Relaxed point defects in Nb10Ge7 (P-31m)

Each is one defect in a periodic cell, named by the atoms that it adds and removes. Nearby atoms may have rearranged, and its site needn't be the most stable one. Unless it was free, the lattice is the bulk crystal's, which may come from another functional.

One interstitial N atom (Ge28NNb40), relaxed in r2SCAN with the lattice free:
69
Lattice="-7.7875 0.0034 -5.4254 3.8908 6.7459 -5.4254 7.7921 -13.4962 0.0018" pbc="T T T"
Ge 3.897 -6.759 -10.622
Ge 1.505 -2.616 -9.525
Ge -2.37 4.096 -9.464
Nb -1.054 -1.756 -9.393
Nb 2.041 0.03 -9.393
Nb -1.027 1.77 -9.383
Nb 2.861 -8.56 -9.271
Nb 5.976 -6.762 -9.271
Nb 2.848 -4.941 -9.316
Nb 0.007 -4.5 -8.124
Nb 3.886 -2.26 -8.124
Nb -3.917 2.233 -8.125
Nb 0.017 4.504 -8.125
Nb -2.083 0.003 -6.978
Nb 1.032 1.801 -6.978
Nb 4.919 -8.529 -6.865
Nb 1.852 -6.79 -6.856
Nb 4.947 -5.003 -6.856
Nb 1.045 -1.818 -6.932
Ge -0.844 -6.756 -6.754
Ge 6.265 -2.651 -6.754
Ge -1.531 -2.634 -6.78
Ge 3.04 0.005 -6.78
Ge -1.53 2.641 -6.786
Ge 2.351 -9.451 -6.712
Ge 7.002 -6.766 -6.712
Ge 2.388 -4.144 -6.723
Ge -4.723 -0.002 -6.715
Ge 2.356 4.084 -6.715
Ge -0.005 0 -5.627
Nb 0.004 -9 -5.398
Ge 3.901 -6.764 -5.388
Nb -0.002 -4.505 -5.425
Nb 7.785 -4.507 -5.398
Nb 3.895 -2.255 -5.425
Nb -3.906 -2.25 -5.42
Nb -3.885 2.241 -5.404
Nb 3.894 2.253 -5.42
Nb -0.006 4.48 -5.404
Ge 5.449 -9.447 -4.054
Ge 0.845 -6.749 -4.069
Ge -2.349 -4.054 -4.111
Ge 5.415 -4.111 -4.069
Ge 1.539 -2.673 -4.126
Ge -3.068 -0.006 -4.11
Ge 4.678 0.003 -4.111
Ge 1.532 2.649 -4.11
Ge 1.533 -10.871 -4.042
Ge 8.64 -6.767 -4.042
Nb 2.885 -8.539 -3.922
Nb 5.946 -6.772 -3.922
Nb 2.87 -4.979 -3.927
Nb -0.956 -1.662 -3.942
Nb 1.91 -0.007 -3.942
Nb -0.953 1.643 -3.933
Nb 3.914 -11.271 -2.683
Nb 7.797 -9.03 -2.683
Nb -0.008 -4.479 -2.715
Nb 3.875 -2.237 -2.715
N -0.001 -0.006 -2.7
Nb 4.919 -8.529 -1.471
Nb 1.844 -6.736 -1.476
Nb 4.905 -4.969 -1.476
Nb 0.951 -1.655 -1.466
Nb -1.912 -0.005 -1.457
Nb 0.953 1.649 -1.457
Ge 6.251 -10.835 -1.272
Ge 2.34 -4.062 -1.344
Ge 3.889 -6.744 -0.009

One interstitial C atom (CGe28Nb40), relaxed in r2SCAN with the lattice free:
69
Lattice="-7.7953 0.0039 -5.416 3.8942 6.7529 -5.416 7.8003 -13.5105 0.0025" pbc="T T T"
Ge 1.549 -2.669 -9.559
Ge -2.344 4.074 -9.497
Nb 2.891 -8.538 -9.372
Nb 5.96 -6.766 -9.372
Nb 2.881 -4.977 -9.372
Nb -0.958 -1.667 -9.389
Nb 1.934 0.003 -9.389
Nb -0.959 1.674 -9.384
Nb -0.001 -4.472 -8.155
Nb 3.885 -2.228 -8.155
C 0.004 0.006 -8.143
Nb -3.876 2.239 -8.131
Nb 0.01 4.483 -8.131
Nb 4.928 -8.522 -6.913
Nb 1.849 -6.733 -6.912
Nb 4.918 -4.961 -6.912
Nb 0.967 -1.662 -6.903
Nb -1.925 0.009 -6.898
Nb 0.967 1.678 -6.898
Ge 2.382 -9.394 -6.779
Ge 6.956 -6.753 -6.779
Ge -0.847 -6.739 -6.796
Ge 2.353 -4.063 -6.79
Ge 6.271 -2.63 -6.796
Ge -1.531 -2.654 -6.735
Ge -4.688 -0.002 -6.74
Ge 3.076 0.006 -6.735
Ge -1.54 2.68 -6.728
Ge 2.357 4.066 -6.74
Ge 3.898 -6.738 -5.451
Nb 0.017 -9.002 -5.445
Nb 0.013 -4.491 -5.442
Nb 7.799 -4.509 -5.445
Nb -3.898 -2.251 -5.428
Nb 3.894 -2.25 -5.442
Ge -7.783 -0.004 -5.42
Nb -3.902 2.26 -5.425
Nb 3.91 2.257 -5.428
Nb 0.005 4.516 -5.425
Ge 0.006 0.003 -5.236
Ge 1.533 -10.858 -4.089
Ge 5.415 -9.365 -4.129
Ge 0.803 -6.74 -4.13
Ge 8.649 -6.75 -4.089
Ge -2.354 -4.087 -4.135
Ge 5.447 -4.058 -4.13
Ge 1.534 -2.643 -4.07
Ge -3.039 -0.002 -4.074
Ge 4.728 0.002 -4.135
Ge 1.533 2.637 -4.074
Nb 2.856 -8.506 -3.988
Nb 5.95 -6.72 -3.988
Nb 2.878 -4.971 -3.978
Nb -1.03 -1.8 -3.891
Nb 2.086 -0.002 -3.891
Nb -1.043 1.82 -3.928
Nb 3.916 -11.248 -2.726
Nb 7.795 -9.008 -2.726
Nb -0.016 -4.51 -2.727
Nb 3.925 -2.235 -2.727
Nb 1.824 -6.744 -1.564
Nb 4.94 -4.945 -1.564
Nb 4.953 -8.565 -1.527
Nb 1.032 -1.774 -1.477
Nb -2.04 -0.025 -1.467
Nb 1.054 1.761 -1.467
Ge 2.376 -4.102 -1.384
Ge 6.295 -10.891 -1.323
Ge 3.904 -6.748 -0.218

One interstitial F atom (FGe28Nb40), relaxed in r2SCAN with the lattice free:
69
Lattice="-7.828 0.004 -5.4073 3.9119 6.7681 -5.4092 7.8326 -13.5386 0.0036" pbc="T T T"
Ge 1.52 -2.667 -9.501
Ge -2.397 4.109 -9.49
Nb -1.035 -1.791 -9.363
Nb 2.04 -0.015 -9.366
Nb -1.035 1.776 -9.357
Nb 2.87 -8.555 -9.347
Nb 5.927 -6.781 -9.341
Nb 2.867 -5.01 -9.342
Nb -0.02 -4.514 -8.114
Nb 3.902 -2.27 -8.119
Nb -3.923 2.254 -8.127
Nb -0.008 4.517 -8.129
Nb 4.911 -8.552 -6.892
Nb 1.835 -6.77 -6.861
Nb 4.917 -4.997 -6.875
Nb 1.024 -1.793 -6.916
Nb -2.073 0 -6.905
Nb 1.022 1.787 -6.912
Nb 1.08 -11.72 -6.813
Ge -1.548 -2.654 -6.761
Ge -4.784 -0.008 -6.78
Ge 3.055 -0.007 -6.77
Ge -1.549 2.654 -6.77
Ge 2.373 -9.395 -6.746
Ge -0.866 -6.779 -6.735
Ge 6.907 -6.78 -6.744
Nb 9.549 -6.788 -6.697
Ge 2.367 -4.128 -6.743
Ge 6.287 -2.669 -6.745
Ge 2.373 4.109 -6.735
Ge 0.006 -0.007 -5.48
Nb 3.89 -11.261 -5.429
Nb -0.01 -9.032 -5.412
Ge 3.895 -6.779 -5.406
Nb -0.014 -4.506 -5.409
Nb 7.815 -4.546 -5.414
Nb -3.943 -2.289 -5.433
Nb 3.895 -2.262 -5.421
Ge 7.812 -0.012 -5.42
Nb 3.901 2.243 -5.421
Nb -0.018 4.506 -5.41
Ge 3.899 6.756 -5.416
Ge -3.176 -0.005 -4.17
Ge 1.519 -10.896 -4.071
Ge 5.417 -9.408 -4.068
Ge 0.836 -6.771 -4.074
Ge -2.404 -4.145 -4.091
Ge 5.431 -4.126 -4.096
Ge 1.512 -2.634 -4.063
Ge 4.774 -0.013 -4.095
Nb -1.08 1.819 -4.051
Ge 1.511 2.627 -4.065
Ge 8.645 -6.787 -4.009
Nb 2.871 -4.988 -3.966
Nb -1.084 -1.825 -4.039
Nb 2.107 -0.003 -4.032
Nb 2.872 -8.554 -3.935
Nb 5.938 -6.767 -3.924
F -0.704 0.007 -2.819
Nb 3.901 -11.303 -2.713
Nb 7.809 -9.05 -2.695
Nb -0.012 -4.514 -2.709
Nb 3.91 -2.273 -2.721
Nb 4.934 -8.568 -1.456
Nb 1.846 -6.797 -1.479
Nb 4.93 -5.013 -1.497
Nb 1.074 -1.842 -1.407
Ge 6.288 -10.903 -1.324
Ge 2.382 -4.167 -1.35

One interstitial B atom (BGe28Nb40), relaxed in r2SCAN with the lattice free:
69
Lattice="-7.8178 0.0001 -5.3863 3.9088 6.7704 -5.3863 7.8185 -13.5421 -0.0009" pbc="T T T"
Ge 3.909 -6.772 -10.744
Ge 1.544 -2.675 -9.418
Nb -1.08 1.869 -9.402
Ge -2.407 4.168 -9.414
Nb 2.867 -8.542 -9.283
Nb 5.964 -6.754 -9.283
Nb 2.884 -4.997 -9.28
Nb -0.006 -4.497 -8.054
Nb 3.897 -2.243 -8.054
Ge -0.002 0.003 -8.056
Nb -3.896 2.26 -8.046
Nb -0.01 4.504 -8.046
Nb 4.935 -8.548 -6.807
Nb 1.861 -6.768 -6.818
Nb 4.93 -4.996 -6.818
Ge 2.387 -9.423 -6.682
Ge -0.837 -6.774 -6.722
Ge 6.966 -6.779 -6.682
Ge 2.371 -4.108 -6.695
Ge -1.551 -2.682 -6.652
Ge 6.284 -2.662 -6.722
Ge -4.762 0 -6.734
Ge 3.098 0.002 -6.652
Ge -1.547 2.678 -6.677
Ge 2.38 4.123 -6.734
Nb 1.009 -1.749 -6.561
Nb -2.033 -0.002 -6.571
Nb 1.017 1.759 -6.571
Nb 3.893 -11.302 -5.358
Nb 0.008 -9.037 -5.366
Nb 7.84 -9.023 -5.358
Ge 3.91 -6.773 -5.357
Nb 0.024 -4.529 -5.358
Nb 7.822 -4.526 -5.366
Nb 3.91 -2.286 -5.358
Nb -3.942 -2.237 -5.358
Nb 3.908 2.295 -5.358
B 0 0 -5.274
Ge 1.522 -10.887 -4.02
Ge 5.479 -9.491 -4.044
Nb -1.744 -6.762 -4.002
Ge 0.905 -6.788 -4.043
Ge 8.667 -6.762 -4.02
Ge 5.425 -4.178 -4.043
Ge -2.338 -4.041 -4.035
Ge 1.541 -2.67 -3.979
Nb 6.727 -1.87 -4.002
Nb -0.947 -1.647 -4.008
Ge -3.078 -0.01 -3.988
Nb 1.899 -0.004 -4.008
Ge 4.668 0.003 -4.035
Nb -0.947 1.64 -4.017
Ge 1.547 2.66 -3.988
Nb 2.919 -8.574 -3.908
Nb 5.965 -6.815 -3.908
Nb 2.884 -4.996 -3.896
Nb 3.91 -11.298 -2.666
Nb 7.828 -9.035 -2.666
Nb -0.009 -4.537 -2.666
Nb 3.933 -2.262 -2.666
Nb 4.951 -8.576 -1.452
Nb 1.854 -6.772 -1.43
Nb 4.937 -4.992 -1.43
Nb 1.023 -1.773 -1.437
Nb -2.053 -0.006 -1.437
Nb 1.031 1.774 -1.437
Ge 6.302 -10.917 -1.331
Ge 2.374 -4.113 -1.326
Ge 3.917 -6.785 -0.024

One interstitial S atom (Ge28Nb40S), relaxed in r2SCAN with the lattice free:
69
Lattice="-7.8284 0.003 -5.4075 3.9116 6.7811 -5.4075 7.8304 -13.5627 0.0045" pbc="T T T"
Ge 3.918 -6.786 -10.719
Ge 1.55 -2.684 -9.517
Nb -1.018 -1.757 -9.4
Nb 2.03 0.003 -9.4
Nb -1.013 1.756 -9.397
Ge -2.374 4.112 -9.444
Nb 2.88 -8.589 -9.336
Nb 5.998 -6.788 -9.336
Nb 2.882 -4.992 -9.326
Nb -0.003 -4.484 -8.115
Nb 3.885 -2.239 -8.115
Nb -3.919 2.242 -8.108
Nb 0.018 4.515 -8.108
S 0.006 -0.009 -7.962
Nb 4.942 -8.56 -6.873
Nb 1.85 -6.762 -6.853
Nb 4.931 -4.983 -6.853
Ge -0.848 -6.789 -6.791
Ge 6.303 -2.66 -6.791
Nb 1.081 -11.722 -6.749
Ge 2.397 -9.406 -6.734
Ge 6.947 -6.778 -6.734
Nb 9.611 -6.797 -6.749
Ge 2.367 -4.099 -6.733
Ge -1.547 -2.669 -6.732
Ge -4.708 -0.008 -6.746
Nb -2.005 0.007 -6.654
Ge 3.085 0.005 -6.732
Nb 0.996 1.74 -6.654
Ge -1.551 2.686 -6.746
Ge 2.361 4.074 -6.746
Nb 1.006 -1.742 -6.639
Nb 3.892 -11.285 -5.399
Nb 0.01 -9.037 -5.413
Nb 7.828 -9.013 -5.399
Ge 3.915 -6.78 -5.413
Nb -0.002 -4.548 -5.413
Nb 7.821 -4.527 -5.413
Nb -3.933 -2.286 -5.407
Nb 3.94 -2.272 -5.413
Nb 3.946 2.263 -5.407
Nb -1.026 -1.797 -4.163
Nb 2.069 -0.01 -4.163
Nb -1.032 1.788 -4.179
Ge 5.451 -9.44 -4.085
Ge 0.841 -6.783 -4.096
Ge -2.363 -4.1 -4.074
Ge 5.454 -4.12 -4.096
Ge 1.539 -2.665 -4.054
Ge -3.061 -0.012 -4.08
Ge 4.732 -0.004 -4.074
Ge 1.541 2.645 -4.08
Ge 1.529 -10.899 -4.022
Nb 2.888 -8.564 -3.965
Nb 5.973 -6.783 -3.965
Ge 8.675 -6.774 -4.022
Nb 2.885 -4.997 -3.968
Ge 0 0.001 -2.762
Nb 3.941 -11.324 -2.708
Nb 7.836 -9.075 -2.708
Nb -0.009 -4.525 -2.71
Nb 3.924 -2.254 -2.71
Nb 4.958 -8.588 -1.497
Nb 1.831 -6.795 -1.521
Nb 4.97 -4.983 -1.521
Ge 2.405 -4.165 -1.372
Ge 6.293 -10.9 -1.334
Nb 1.074 -1.859 -1.341
Ge 3.915 -6.781 -0.161
